Relaxed crystal structures

TbScO3 (Pnma), relaxed in HSE06:
{"group": "Pnma", "cell": {"a": 5.712, "b": 7.92, "c": 5.433}, "sites": [["Tb", "4c", 0.0616, 0.25, 0.4801], ["Sc", "4a", 0, 0, 0], ["O", "4c", 0.4455, 0.25, 0.6267], ["O", "8d", 0.1951, 0.5665, 0.6928]]}

CaTiO3 (Pnma), relaxed in HSE06:
{"group": "Pnma", "cell": {"a": 5.435, "b": 7.61, "c": 5.355}, "sites": [["Ca", "4c", 0.0393, 0.25, 0.492], ["Ti", "4a", 0, 0, 0], ["O", "4c", 0.4819, 0.25, 0.5741], ["O", "8d", 0.2115, 0.5388, 0.711]]}

MgSnO3 (Pnma), relaxed in HSE06:
{"group": "Pnma", "cell": {"a": 5.383, "b": 7.718, "c": 5.254}, "sites": [["Mg", "4c", 0.0417, 0.25, 0.5006], ["Sn", "4a", 0, 0, 0], ["O", "4c", 0.4162, 0.25, 0.6325], ["O", "8d", 0.1773, 0.5705, 0.672]]}

CaGeO3 (Pnma), relaxed in HSE06:
{"group": "Pnma", "cell": {"a": 5.282, "b": 7.442, "c": 5.256}, "sites": [["Ca", "4c", 0.0343, 0.25, 0.4932], ["Ge", "4a", 0, 0, 0], ["O", "4c", 0.4879, 0.25, 0.5668], ["O", "8d", 0.215, 0.5347, 0.7141]]}
